Relaxed structures from a DFT study of Si at the (11-22)[1-100] symmetric tilt grain boundary in hcp Ru

They can include metastable forms and reference structures, such as a clean host or a free molecule. Learned potentials proposed many of the starting structures, and made any amorphous part.

A slab (Ru176Si, net moment 0.1 μB), relaxed in r2SCAN with the first 24 atoms held:
177
Lattice="9.3673 5.0477 0 0 10.0955 0 0 0 36.82" pbc="T T F"
Ru 3.11 3.058 16.586
Ru 3.917 5.582 16.586
Ru 8.601 5.582 16.586
Ru 3.11 8.106 16.586
Ru 7.793 8.106 16.586
Ru 3.917 10.629 16.586
Ru 8.601 10.63 16.586
Ru 7.793 13.153 16.586
Ru 0.765 2.327 17.836
Ru 1.579 4.851 17.836
Ru 6.262 4.851 17.836
Ru 0.765 7.375 17.836
Ru 5.448 7.375 17.836
Ru 1.579 9.899 17.836
Ru 6.262 9.899 17.836
Ru 5.448 12.423 17.836
Ru 3.112 3.066 19.086
Ru 3.915 5.59 19.086
Ru 8.599 5.59 19.086
Ru 3.112 8.114 19.086
Ru 7.795 8.114 19.086
Ru 3.915 10.637 19.086
Ru 8.599 10.637 19.086
Ru 7.795 13.161 19.086
Si 3.025 10.294 5.608
Ru 1.552 2.024 6.439
Ru 5.425 9.542 6.429
Ru 0.796 4.501 6.494
Ru 5.492 4.512 6.5
Ru 1.548 6.979 6.489
Ru 6.224 7.043 6.489
Ru 0.814 9.538 6.467
Ru 6.243 12.101 6.481
Ru 8.586 6.328 7.446
Ru 3.134 3.805 7.479
Ru 3.891 6.312 7.479
Ru 3.138 8.812 7.491
Ru 7.829 8.86 7.461
Ru 3.927 11.414 7.536
Ru 8.566 11.386 7.476
Ru 7.821 13.906 7.474
Ru 6.27 5.595 8.642
Ru 0.775 8.102 8.63
Ru 5.447 8.111 8.633
Ru 1.57 10.637 8.624
Ru 6.255 10.632 8.608
Ru 0.755 3.072 8.665
Ru 5.472 3.084 8.655
Ru 1.572 5.578 8.651
Ru 3.12 2.367 9.787
Ru 3.902 4.883 9.766
Ru 8.586 4.882 9.755
Ru 3.128 7.395 9.786
Ru 7.82 7.406 9.756
Ru 3.89 9.931 9.765
Ru 8.578 9.927 9.757
Ru 7.811 12.451 9.763
Ru 0.783 1.605 10.921
Ru 1.561 4.132 10.935
Ru 6.251 4.136 10.934
Ru 0.778 6.658 10.936
Ru 5.463 6.658 10.931
Ru 1.567 9.176 10.922
Ru 6.247 9.179 10.92
Ru 5.466 11.703 10.924
Ru 7.808 5.951 12.05
Ru 3.906 3.429 12.058
Ru 3.12 5.95 12.056
Ru 3.909 8.473 12.06
Ru 8.588 8.475 12.053
Ru 3.123 10.998 12.056
Ru 7.804 10.997 12.051
Ru 8.587 13.522 12.052
Ru 1.559 2.684 13.21
Ru 0.782 5.209 13.21
Ru 5.468 5.211 13.212
Ru 1.561 7.735 13.212
Ru 6.246 7.733 13.207
Ru 0.782 10.257 13.207
Ru 5.467 10.257 13.207
Ru 6.246 12.78 13.208
Ru 3.118 4.49 14.335
Ru 7.803 4.49 14.331
Ru 3.91 7.013 14.334
Ru 8.594 7.012 14.332
Ru 3.12 9.537 14.331
Ru 7.803 9.538 14.331
Ru 3.91 12.059 14.333
Ru 8.593 12.062 14.333
Ru 1.579 1.245 15.512
Ru 0.764 3.769 15.513
Ru 5.449 3.769 15.51
Ru 1.579 6.294 15.513
Ru 6.264 6.294 15.514
Ru 0.764 8.816 15.511
Ru 5.449 8.815 15.512
Ru 6.263 11.34 15.513
Ru 1.581 1.254 20.162
Ru 0.763 3.777 20.163
Ru 5.446 3.777 20.164
Ru 1.581 6.302 20.162
Ru 6.265 6.301 20.163
Ru 0.763 8.825 20.163
Ru 5.446 8.825 20.164
Ru 6.264 11.349 20.162
Ru 3.121 4.497 21.344
Ru 7.805 4.497 21.344
Ru 3.908 7.021 21.343
Ru 8.592 7.021 21.342
Ru 3.121 9.546 21.344
Ru 7.805 9.545 21.344
Ru 3.908 12.069 21.343
Ru 8.592 12.069 21.343
Ru 1.563 2.693 22.461
Ru 0.782 5.217 22.462
Ru 5.466 5.217 22.461
Ru 1.563 7.74 22.461
Ru 6.247 7.74 22.461
Ru 0.782 10.265 22.462
Ru 5.466 10.265 22.462
Ru 6.247 12.788 22.461
Ru 3.906 3.427 23.618
Ru 3.122 5.951 23.62
Ru 7.806 5.951 23.62
Ru 3.906 8.475 23.618
Ru 8.59 8.475 23.618
Ru 3.122 10.999 23.62
Ru 7.806 10.999 23.62
Ru 8.59 13.523 23.618
Ru 0.784 1.631 24.754
Ru 1.56 4.155 24.753
Ru 6.243 4.155 24.753
Ru 0.784 6.679 24.754
Ru 5.467 6.679 24.754
Ru 1.56 9.202 24.753
Ru 6.243 9.202 24.753
Ru 5.467 11.726 24.754
Ru 3.12 2.345 25.89
Ru 3.908 4.868 25.89
Ru 8.592 4.868 25.89
Ru 3.12 7.392 25.89
Ru 7.804 7.392 25.89
Ru 3.908 9.916 25.89
Ru 8.592 9.916 25.89
Ru 7.804 12.44 25.89
Ru 0.791 3.091 27.05
Ru 5.474 3.091 27.05
Ru 1.554 5.615 27.052
Ru 6.238 5.615 27.052
Ru 0.791 8.139 27.05
Ru 5.474 8.139 27.05
Ru 1.554 10.663 27.052
Ru 6.238 10.663 27.052
Ru 3.105 3.794 28.171
Ru 3.923 6.318 28.172
Ru 8.606 6.318 28.172
Ru 3.105 8.841 28.171
Ru 7.789 8.841 28.171
Ru 3.923 11.366 28.172
Ru 8.606 11.366 28.172
Ru 7.789 13.889 28.171
Ru 1.546 2.013 29.343
Ru 0.8 4.538 29.341
Ru 5.484 4.538 29.341
Ru 1.546 7.061 29.343
Ru 6.229 7.061 29.343
Ru 0.8 9.586 29.341
Ru 5.484 9.586 29.341
Ru 6.229 12.109 29.343
Ru 3.881 2.729 30.319
Ru 3.147 5.248 30.32
Ru 7.831 5.248 30.32
Ru 3.881 7.777 30.319
Ru 8.565 7.776 30.319
Ru 3.147 10.296 30.32
Ru 7.831 10.296 30.32
Ru 8.565 12.824 30.319

A slab (Ru175Si, net moment 1 μB), relaxed in r2SCAN with the first 24 atoms held:
176
Lattice="9.3673 5.0477 0 0 10.0955 0 0 0 36.82" pbc="T T F"
Ru 3.11 3.058 16.586
Ru 3.917 5.582 16.586
Ru 8.601 5.582 16.586
Ru 3.11 8.106 16.586
Ru 7.793 8.106 16.586
Ru 3.917 10.629 16.586
Ru 8.601 10.63 16.586
Ru 7.793 13.153 16.586
Ru 0.765 2.327 17.836
Ru 1.579 4.851 17.836
Ru 6.262 4.851 17.836
Ru 0.765 7.375 17.836
Ru 5.448 7.375 17.836
Ru 1.579 9.899 17.836
Ru 6.262 9.899 17.836
Ru 5.448 12.423 17.836
Ru 3.112 3.066 19.086
Ru 3.915 5.59 19.086
Ru 8.599 5.59 19.086
Ru 3.112 8.114 19.086
Ru 7.795 8.114 19.086
Ru 3.915 10.637 19.086
Ru 8.599 10.637 19.086
Ru 7.795 13.161 19.086
Ru 1.499 2.026 6.486
Ru 5.497 4.525 6.493
Ru 1.584 6.965 6.487
Ru 6.221 7.041 6.492
Ru 0.804 9.556 6.504
Ru 5.457 9.556 6.487
Ru 6.22 12.082 6.482
Si 0.767 4.461 6.612
Ru 3.172 3.825 7.45
Ru 8.556 6.292 7.467
Ru 3.913 6.356 7.502
Ru 7.829 8.827 7.483
Ru 3.142 8.851 7.459
Ru 3.864 11.389 7.455
Ru 8.586 11.363 7.473
Ru 7.827 13.893 7.475
Ru 5.432 3.053 8.628
Ru 6.264 5.579 8.646
Ru 0.782 8.089 8.623
Ru 5.462 8.114 8.645
Ru 1.573 10.626 8.637
Ru 6.259 10.637 8.627
Ru 0.75 3.038 8.687
Ru 1.581 5.609 8.694
Ru 3.124 2.365 9.748
Ru 3.901 4.883 9.76
Ru 8.583 4.87 9.759
Ru 3.139 7.417 9.777
Ru 7.811 7.407 9.759
Ru 3.891 9.931 9.755
Ru 8.584 9.927 9.762
Ru 7.809 12.45 9.756
Ru 0.782 1.606 10.927
Ru 1.564 4.135 10.934
Ru 6.248 4.127 10.925
Ru 0.773 6.663 10.949
Ru 5.463 6.652 10.935
Ru 1.563 9.18 10.93
Ru 6.249 9.177 10.932
Ru 5.467 11.7 10.925
Ru 3.905 3.426 12.048
Ru 3.12 11 12.049
Ru 7.806 10.998 12.045
Ru 8.588 13.517 12.049
Ru 7.804 5.948 12.054
Ru 3.123 5.956 12.054
Ru 3.908 8.48 12.055
Ru 8.589 8.475 12.056
Ru 1.563 2.684 13.215
Ru 0.784 5.206 13.21
Ru 5.467 5.207 13.207
Ru 1.561 7.735 13.214
Ru 6.243 7.731 13.212
Ru 0.78 10.259 13.209
Ru 5.466 10.256 13.209
Ru 6.246 12.778 13.21
Ru 3.12 4.49 14.331
Ru 7.805 4.491 14.329
Ru 3.909 7.013 14.333
Ru 8.592 7.013 14.332
Ru 3.12 9.54 14.332
Ru 7.801 9.537 14.331
Ru 3.911 12.061 14.331
Ru 8.592 12.06 14.332
Ru 1.579 1.246 15.511
Ru 0.764 3.767 15.512
Ru 5.448 3.767 15.512
Ru 1.58 6.293 15.514
Ru 6.263 6.292 15.513
Ru 0.764 8.815 15.514
Ru 5.448 8.816 15.513
Ru 6.263 11.34 15.513
Ru 1.581 1.254 20.162
Ru 0.763 3.777 20.164
Ru 5.446 3.777 20.164
Ru 1.581 6.301 20.163
Ru 6.264 6.302 20.162
Ru 0.763 8.825 20.163
Ru 5.446 8.825 20.163
Ru 6.264 11.349 20.163
Ru 3.121 4.498 21.344
Ru 7.804 4.498 21.344
Ru 3.908 7.021 21.343
Ru 8.592 7.021 21.343
Ru 3.121 9.545 21.344
Ru 7.805 9.545 21.344
Ru 3.908 12.069 21.343
Ru 8.592 12.069 21.343
Ru 1.563 2.693 22.461
Ru 0.782 5.217 22.462
Ru 5.466 5.217 22.462
Ru 1.563 7.74 22.461
Ru 6.247 7.74 22.461
Ru 0.782 10.265 22.462
Ru 5.466 10.265 22.462
Ru 6.247 12.788 22.461
Ru 3.906 3.427 23.619
Ru 3.122 5.951 23.62
Ru 7.806 5.951 23.62
Ru 3.906 8.475 23.619
Ru 8.59 8.475 23.619
Ru 3.122 10.999 23.62
Ru 7.806 10.999 23.62
Ru 8.59 13.523 23.618
Ru 0.784 1.631 24.754
Ru 1.56 4.155 24.753
Ru 6.243 4.155 24.753
Ru 0.784 6.679 24.754
Ru 5.467 6.679 24.754
Ru 1.56 9.202 24.753
Ru 6.243 9.202 24.753
Ru 5.467 11.727 24.754
Ru 3.12 2.345 25.89
Ru 3.908 4.868 25.89
Ru 8.592 4.868 25.89
Ru 3.12 7.392 25.89
Ru 7.804 7.392 25.89
Ru 3.908 9.916 25.89
Ru 8.592 9.916 25.89
Ru 7.804 12.44 25.89
Ru 0.791 3.091 27.05
Ru 5.474 3.091 27.05
Ru 1.554 5.615 27.052
Ru 6.238 5.615 27.052
Ru 0.791 8.139 27.05
Ru 5.474 8.139 27.05
Ru 1.554 10.663 27.052
Ru 6.238 10.663 27.052
Ru 3.105 3.794 28.171
Ru 3.923 6.319 28.172
Ru 8.607 6.319 28.172
Ru 3.105 8.842 28.171
Ru 7.789 8.842 28.171
Ru 3.923 11.366 28.172
Ru 8.607 11.366 28.172
Ru 7.789 13.889 28.171
Ru 1.546 2.013 29.343
Ru 0.8 4.538 29.342
Ru 5.484 4.538 29.342
Ru 1.546 7.061 29.343
Ru 6.229 7.061 29.343
Ru 0.8 9.585 29.342
Ru 5.484 9.585 29.342
Ru 6.229 12.109 29.343
Ru 3.881 2.729 30.319
Ru 3.148 5.249 30.32
Ru 7.832 5.249 30.32
Ru 3.88 7.777 30.319
Ru 8.564 7.777 30.319
Ru 3.148 10.297 30.32
Ru 7.832 10.297 30.32
Ru 8.564 12.825 30.319

A slab (Ru176, net moment 0.1 μB), relaxed in r2SCAN with the first 24 atoms held:
176
Lattice="9.3673 5.0477 0 0 10.0955 0 0 0 36.82" pbc="T T F"
Ru 3.11 3.058 16.586
Ru 3.917 5.582 16.586
Ru 8.601 5.582 16.586
Ru 3.11 8.106 16.586
Ru 7.793 8.106 16.586
Ru 3.917 10.629 16.586
Ru 8.601 10.63 16.586
Ru 7.793 13.153 16.586
Ru 0.765 2.327 17.836
Ru 1.579 4.851 17.836
Ru 6.262 4.851 17.836
Ru 0.765 7.375 17.836
Ru 5.448 7.375 17.836
Ru 1.579 9.899 17.836
Ru 6.262 9.899 17.836
Ru 5.448 12.423 17.836
Ru 3.112 3.066 19.086
Ru 3.915 5.59 19.086
Ru 8.599 5.59 19.086
Ru 3.112 8.114 19.086
Ru 7.795 8.114 19.086
Ru 3.915 10.637 19.086
Ru 8.599 10.637 19.086
Ru 7.795 13.161 19.086
Ru 1.54 1.992 6.497
Ru 0.804 4.512 6.497
Ru 5.487 4.511 6.497
Ru 1.541 7.039 6.497
Ru 6.223 7.04 6.498
Ru 0.805 9.559 6.497
Ru 5.487 9.559 6.497
Ru 6.223 12.088 6.497
Ru 3.141 3.806 7.473
Ru 3.886 6.331 7.471
Ru 8.571 6.33 7.471
Ru 3.142 8.855 7.473
Ru 7.825 8.854 7.473
Ru 3.887 11.378 7.472
Ru 8.57 11.377 7.471
Ru 7.825 13.902 7.473
Ru 0.763 3.06 8.645
Ru 5.448 3.06 8.645
Ru 1.58 5.584 8.644
Ru 6.264 5.584 8.644
Ru 0.764 8.107 8.644
Ru 5.447 8.107 8.645
Ru 1.58 10.632 8.643
Ru 6.264 10.632 8.643
Ru 3.132 2.358 9.763
Ru 3.895 4.882 9.761
Ru 8.579 4.882 9.761
Ru 3.132 7.406 9.763
Ru 7.815 7.406 9.763
Ru 3.895 9.93 9.761
Ru 8.579 9.93 9.761
Ru 7.816 12.454 9.762
Ru 0.779 1.607 10.931
Ru 1.565 4.13 10.931
Ru 6.248 4.13 10.931
Ru 0.779 6.655 10.931
Ru 5.463 6.655 10.931
Ru 1.565 9.178 10.931
Ru 6.249 9.178 10.931
Ru 5.462 11.702 10.931
Ru 3.905 3.427 12.053
Ru 3.122 5.951 12.052
Ru 7.806 5.951 12.052
Ru 3.905 8.475 12.053
Ru 8.589 8.475 12.053
Ru 3.122 10.999 12.052
Ru 7.806 10.999 12.052
Ru 8.589 13.523 12.053
Ru 1.561 2.684 13.21
Ru 0.783 5.208 13.21
Ru 5.466 5.208 13.21
Ru 1.561 7.731 13.21
Ru 6.245 7.731 13.21
Ru 0.783 10.256 13.21
Ru 5.466 10.256 13.21
Ru 6.245 12.779 13.21
Ru 3.119 4.49 14.332
Ru 7.803 4.49 14.332
Ru 3.91 7.012 14.333
Ru 8.593 7.012 14.333
Ru 3.119 9.537 14.332
Ru 7.803 9.537 14.332
Ru 3.91 12.06 14.333
Ru 8.593 12.06 14.333
Ru 1.58 1.245 15.513
Ru 0.765 3.768 15.511
Ru 5.448 3.768 15.511
Ru 1.58 6.293 15.513
Ru 6.263 6.293 15.513
Ru 0.765 8.816 15.511
Ru 5.448 8.816 15.511
Ru 6.263 11.34 15.513
Ru 1.581 1.254 20.162
Ru 0.763 3.777 20.164
Ru 5.446 3.777 20.164
Ru 1.581 6.302 20.162
Ru 6.264 6.301 20.162
Ru 0.762 8.825 20.163
Ru 5.446 8.825 20.164
Ru 6.264 11.349 20.162
Ru 3.121 4.497 21.344
Ru 7.805 4.497 21.344
Ru 3.908 7.021 21.343
Ru 8.592 7.021 21.343
Ru 3.121 9.545 21.344
Ru 7.805 9.545 21.344
Ru 3.908 12.069 21.343
Ru 8.592 12.069 21.343
Ru 1.563 2.692 22.461
Ru 0.782 5.217 22.462
Ru 5.466 5.217 22.462
Ru 1.563 7.74 22.461
Ru 6.247 7.74 22.461
Ru 0.782 10.265 22.462
Ru 5.466 10.265 22.462
Ru 6.247 12.788 22.461
Ru 3.906 3.427 23.619
Ru 3.122 5.951 23.62
Ru 7.806 5.951 23.62
Ru 3.906 8.475 23.619
Ru 8.59 8.475 23.619
Ru 3.122 10.999 23.62
Ru 7.806 10.999 23.62
Ru 8.59 13.523 23.618
Ru 0.784 1.631 24.754
Ru 1.56 4.154 24.753
Ru 6.243 4.154 24.753
Ru 0.784 6.679 24.754
Ru 5.467 6.679 24.754
Ru 1.56 9.202 24.753
Ru 6.243 9.202 24.753
Ru 5.467 11.726 24.754
Ru 3.12 2.344 25.89
Ru 3.908 4.868 25.89
Ru 8.592 4.868 25.89
Ru 3.12 7.392 25.89
Ru 7.804 7.392 25.89
Ru 3.908 9.915 25.89
Ru 8.592 9.915 25.89
Ru 7.804 12.44 25.89
Ru 0.791 3.091 27.05
Ru 5.474 3.091 27.05
Ru 1.554 5.615 27.052
Ru 6.238 5.615 27.052
Ru 0.791 8.139 27.05
Ru 5.474 8.139 27.05
Ru 1.554 10.663 27.052
Ru 6.238 10.663 27.052
Ru 3.105 3.794 28.171
Ru 3.923 6.318 28.172
Ru 8.607 6.318 28.172
Ru 3.105 8.841 28.171
Ru 7.789 8.841 28.171
Ru 3.923 11.366 28.172
Ru 8.607 11.366 28.172
Ru 7.789 13.889 28.171
Ru 1.546 2.013 29.343
Ru 0.8 4.537 29.342
Ru 5.484 4.537 29.342
Ru 1.546 7.061 29.343
Ru 6.229 7.061 29.343
Ru 0.8 9.585 29.342
Ru 5.484 9.585 29.342
Ru 6.229 12.108 29.343
Ru 3.881 2.729 30.319
Ru 3.148 5.248 30.32
Ru 7.831 5.248 30.32
Ru 3.881 7.776 30.319
Ru 8.564 7.776 30.319
Ru 3.148 10.296 30.32
Ru 7.831 10.296 30.32
Ru 8.564 12.824 30.319
